Relaxed structures from a DFT study of these cases:
- MoCl5 adsorbed on a full inhibitor layer of butanoic acid (bound by nPrCOOH + OH* → C4H7O2* + H2O; 4.5 per nm²) on amorphous Al2O3 with 7.2 OH per nm²
- the reaction [C4H7O2]* + MoCl5 → Cl* + [C4H7O2]MoCl4* at a full inhibitor layer of butanoic acid (bound by nPrCOOH + OH* → C4H7O2* + H2O; 4.5 per nm²) on amorphous Al2O3 with 7.2 OH per nm²
- the reaction MoCl5 → MoCl4* + Cl* at a full inhibitor layer of butanoic acid (bound by nPrCOOH + OH* → C4H7O2* + H2O; 4.5 per nm²) on amorphous Al2O3 with 7.2 OH per nm²
- the reaction O-H* + MoCl5 → O-MoCl4* + HCl at a full inhibitor layer of butanoic acid (bound by nPrCOOH + OH* → C4H7O2* + H2O; 4.5 per nm²) on amorphous Al2O3 with 7.2 OH per nm²
- MoCl5 adsorbed on a full inhibitor layer of butanoic acid (bound by nPrCOOH + OH* → C4H7O2* + H2O; 4.5 per nm²), less one molecule per cell, on amorphous Al2O3 with 7.2 OH per nm²
- the reaction O-H* + MoCl5 → O-MoCl4* + HCl at a full inhibitor layer of butanoic acid (bound by nPrCOOH + OH* → C4H7O2* + H2O; 4.5 per nm²), less one molecule per cell, on amorphous Al2O3 with 7.2 OH per nm²
- the reaction [C4H7O2]* + MoCl5 → Cl* + [C4H7O2]MoCl4* at a full inhibitor layer of butanoic acid (bound by nPrCOOH + OH* → C4H7O2* + H2O; 4.5 per nm²), less one molecule per cell, on amorphous Al2O3 with 7.2 OH per nm²
- the reaction MoCl5 → MoCl4* + Cl* at a full inhibitor layer of butanoic acid (bound by nPrCOOH + OH* → C4H7O2* + H2O; 4.5 per nm²), less one molecule per cell, on amorphous Al2O3 with 7.2 OH per nm²

They can include metastable forms and reference structures, such as a clean host or a free molecule. Learned potentials proposed many of the starting structures, and made any amorphous part.

A slab (Al36C16Cl5H38MoO65, net moment 1 μB), relaxed in r2SCAN+rVV10 with the first 52 atoms held:
161
Lattice="10.3634 0 0 -0.0736 10.699 0 0 0 32.5" pbc="T T F"
H 0.559 4.656 6
H 9.607 0.713 6.199
H 5.632 10.403 6.731
O 0.467 5.129 6.829
O 9.748 10.666 6.761
H 9.216 6.821 7.071
O 5.081 10.394 7.52
H 5.85 3.325 7.611
H 1.074 0.032 7.696
O 8.667 6.339 7.703
O 9.895 2.857 7.856
O 7.309 9.059 7.923
O 7.394 1.112 8.008
O 5.21 2.731 8.013
O 2.407 3.369 8.13
Al 9.449 4.684 8.081
Al 1.776 5.05 8.104
O 2.843 6.349 8.106
Al 8.641 10.293 8.097
O 1.708 0.529 8.281
Al 1.059 2.227 8.485
Al 5.694 1.061 8.626
O 7.882 4.029 8.639
O 9.609 8.793 8.656
Al 8.473 2.212 8.85
Al 5.698 9.097 8.78
Al 8.071 7.672 8.858
O 3.776 9.044 9.201
Al 3.864 3.176 9.336
O 0.419 4.942 9.326
O 9.387 0.712 9.424
Al 3.141 7.388 9.432
O 4.031 1.361 9.509
O 6.329 7.542 9.528
Al 2.936 10.63 9.5
O 5.972 10.427 9.972
Al 6.879 4.149 10.114
O 0.801 2.328 10.245
O 5.134 4.168 10.174
Al 10.305 8.272 10.16
O 1.593 7.613 10.329
O 9.011 7.104 10.36
O 7.605 2.534 10.503
O 2.728 4.054 10.619
Al 0.226 0.58 10.739
O 4.096 6.629 10.674
Al 0.954 4.024 10.781
O 1.936 10.629 10.955
O 7.274 5.504 11.122
Al 5.875 6.843 11.183
O 9.971 9.604 11.252
Al 4.009 4.947 11.604
Al 8.875 5.923 11.696
Al 5.936 10.166 11.676
O 10.035 4.535 11.921
Al 8.102 1.818 12.071
Al 1.983 7.234 12.094
O 9.82 1.322 12.247
O 6.358 8.429 12.156
O 7.085 0.495 12.523
O 2.484 5.635 12.646
O 5.281 5.915 12.567
O 4.419 10.505 12.599
O 4.582 3.54 12.734
O 0.232 7.502 12.704
Al 2.537 10.373 12.655
Al 10.049 9.207 12.922
O 2.72 8.538 13.034
O 2.339 1.432 13.216
O 7.721 3.117 13.199
O 8.658 5.972 13.5
O 0.891 10.239 13.561
Al 3.541 2.551 13.703
Al 0.477 1.233 13.78
Al 6.072 3.284 13.771
Al 9.618 4.325 13.766
Al 7.002 8.459 13.816
O 8.682 9.046 14.033
Al 5.102 0.126 14.256
Al 5.251 6.093 14.251
O 0.249 2.905 14.368
Al 10.068 6.91 14.384
O 5.033 1.864 14.49
O 0.585 5.415 14.471
Al 2.324 5.428 14.53
H 1.682 3.352 14.735
O 3.661 6.662 14.67
O 2.652 3.675 14.758
O 6.558 7.105 14.786
O 6.416 9.882 14.763
O 6.063 4.65 14.889
Al 2.828 8.268 14.887
O 9.313 0.959 15.032
O 3.577 9.985 15.091
O 0.996 8.038 15.155
Al 8.075 10.397 15.297
O 8.695 4.132 15.402
Al 7.596 5.614 15.45
H 2.911 10.595 15.496
O 1.647 0.963 15.779
Al 9.456 2.579 15.773
O 8.971 6.825 15.787
H 0.703 8.297 16.056
O 6.999 1.213 16.437
O 2.31 5.746 16.525
H 9.232 7.106 16.667
O 3.005 7.878 16.76
C 1.569 1.528 16.874
O 8.298 9.693 16.899
O 0.562 2.338 17.119
C 2.8 6.693 17.199
H 3.576 1.401 17.348
C 7.368 1.748 17.483
O 8.506 2.425 17.488
Cl 6.929 5.778 17.612
O 10.084 8.555 17.612
H 2.114 9.862 17.683
C 8.942 9.004 17.779
C 2.633 1.278 17.893
Cl 10.075 4.951 17.863
H 4.945 2.939 18.118
H 4.554 9.975 18.086
C 2.497 10.538 18.448
C 3.175 6.431 18.633
H 6 0.753 18.697
C 6.583 1.67 18.745
H 2.608 2.018 18.689
H 7.257 8.186 18.695
H 3.313 5.357 18.765
H 4.135 6.923 18.813
C 5.668 2.89 18.938
H 6.264 3.796 18.855
C 3.849 10.035 18.92
Mo 9.951 3.072 19.001
C 8.148 8.729 19.03
H 1.826 7.964 19.348
H 3.758 9.034 19.334
H 1.779 10.504 19.269
H 7.781 9.687 19.412
H 1.224 6.34 19.541
Cl 9.917 0.865 19.59
H 7.264 1.605 19.594
C 2.127 6.95 19.624
H 9.228 7.001 19.671
H 4.266 10.676 19.699
C 8.873 7.94 20.104
C 4.973 2.859 20.289
H 4.3 2.006 20.395
Cl 1.371 3.508 20.351
H 4.383 3.766 20.434
H 9.768 8.484 20.427
Cl 8.509 3.854 20.548
H 7.093 7.071 20.969
H 5.705 2.808 21.099
C 2.639 6.913 21.057
H 3.506 7.565 21.184
H 2.943 5.902 21.338
C 7.964 7.648 21.289
H 7.602 8.571 21.749
H 1.868 7.235 21.76
H 8.482 7.072 22.058

A slab (Al36C16H38O65), relaxed in r2SCAN+rVV10 with the first 52 atoms held:
155
Lattice="10.3634 0 0 -0.0736 10.699 0 0 0 30" pbc="T T F"
H 0.559 4.656 6
H 9.607 0.713 6.199
H 5.632 10.403 6.731
O 0.467 5.129 6.829
O 9.748 10.666 6.761
H 9.216 6.821 7.071
O 5.081 10.394 7.52
H 5.85 3.325 7.611
H 1.074 0.032 7.696
O 8.667 6.339 7.703
O 9.895 2.857 7.856
O 7.309 9.059 7.923
O 7.394 1.112 8.008
O 5.21 2.731 8.013
O 2.407 3.369 8.13
Al 9.449 4.684 8.081
Al 1.776 5.05 8.104
O 2.843 6.349 8.106
Al 8.641 10.293 8.097
O 1.708 0.529 8.281
Al 1.059 2.227 8.485
Al 5.694 1.061 8.626
O 7.882 4.029 8.639
O 9.609 8.793 8.656
Al 8.473 2.212 8.85
Al 5.698 9.097 8.78
Al 8.071 7.672 8.858
O 3.776 9.044 9.201
Al 3.864 3.176 9.336
O 0.419 4.942 9.326
O 9.387 0.712 9.424
Al 3.141 7.388 9.432
O 4.031 1.361 9.509
O 6.329 7.542 9.528
Al 2.936 10.63 9.5
O 5.972 10.427 9.972
Al 6.879 4.149 10.114
O 0.801 2.328 10.245
O 5.134 4.168 10.174
Al 10.305 8.272 10.16
O 1.593 7.613 10.329
O 9.011 7.104 10.36
O 7.605 2.534 10.503
O 2.728 4.054 10.619
Al 0.226 0.58 10.739
O 4.096 6.629 10.674
Al 0.954 4.024 10.781
O 1.936 10.629 10.955
O 7.274 5.504 11.122
Al 5.875 6.843 11.183
O 9.971 9.604 11.252
Al 4.009 4.947 11.604
Al 8.886 5.922 11.671
Al 5.925 10.151 11.67
O 10.059 4.554 11.931
Al 8.081 1.802 12.086
Al 1.99 7.231 12.099
O 6.342 8.422 12.164
O 9.813 1.333 12.251
O 7.099 0.441 12.518
O 5.283 5.914 12.579
O 4.422 10.506 12.606
O 2.505 5.644 12.681
O 0.259 7.46 12.658
Al 2.528 10.394 12.663
O 4.525 3.551 12.769
Al 10.082 9.168 12.897
O 2.706 8.552 13.049
O 2.335 1.441 13.226
O 7.612 3.099 13.169
O 8.62 5.943 13.468
O 0.869 10.246 13.554
Al 0.447 1.231 13.821
Al 3.496 2.57 13.764
Al 6.012 3.292 13.767
Al 9.748 4.365 13.768
Al 7.056 8.487 13.8
O 8.793 8.663 13.97
Al 5.124 0.129 14.251
Al 5.203 6.141 14.257
O 0.261 2.923 14.358
Al 9.948 7.061 14.39
O 5.026 1.871 14.527
O 0.543 5.547 14.488
Al 2.285 5.489 14.573
O 3.641 6.71 14.737
H 1.657 3.379 14.791
O 2.625 3.728 14.811
O 6.567 7.112 14.763
O 6.483 9.891 14.774
O 6.054 4.687 14.899
Al 2.781 8.324 14.907
O 9.147 1.03 14.992
Al 7.663 5.592 15.024
O 3.581 10.022 15.095
O 0.942 8.096 15.165
O 8.714 4.175 15.328
H 2.923 10.639 15.51
Al 7.939 10.57 15.608
O 1.568 0.977 15.743
Al 9.402 2.621 15.797
O 8.875 6.692 15.911
H 0.687 8.321 16.088
H 9.439 6.198 16.519
O 2.152 5.868 16.554
O 8.894 9.573 16.667
O 6.941 0.745 16.819
C 1.396 1.616 16.812
O 2.88 7.995 16.788
O 0.409 2.4 17.013
C 2.478 6.867 17.247
O 8.209 2.516 17.266
H 3.364 1.262 17.515
C 7.225 1.78 17.505
H 5.089 3.545 17.598
C 9.113 8.711 17.607
H 7.096 8.112 17.767
O 10.236 8.252 17.803
C 2.364 1.404 17.937
H 1.74 10.017 18.06
H 6.504 4.255 18.354
C 5.706 3.521 18.502
C 7.922 8.336 18.452
H 2.373 2.285 18.58
C 1.965 0.158 18.742
C 6.332 2.132 18.654
C 2.378 6.762 18.746
H 5.562 1.368 18.758
H 0.605 5.574 18.795
H 8.452 6.297 18.842
H 2.074 4.639 18.872
H 7.613 9.239 18.994
H 3.403 6.77 19.141
H 1.917 7.688 19.094
H 1.003 0.347 19.227
C 1.604 5.553 19.24
H 3.878 10.195 19.281
C 8.166 7.187 19.413
H 6.948 2.117 19.559
H 4.402 4.847 19.618
H 6.083 6.631 19.631
C 4.878 3.874 19.727
C 2.948 10.492 19.774
H 4.089 3.138 19.896
H 9.025 7.422 20.049
C 6.938 6.89 20.261
H 3.24 0.632 20.44
H 2.621 9.654 20.391
H 5.5 3.904 20.624
C 1.494 5.527 20.757
H 7.111 6.056 20.943
H 6.653 7.76 20.858
H 0.939 4.653 21.101
H 0.979 6.417 21.127
H 2.481 5.5 21.228
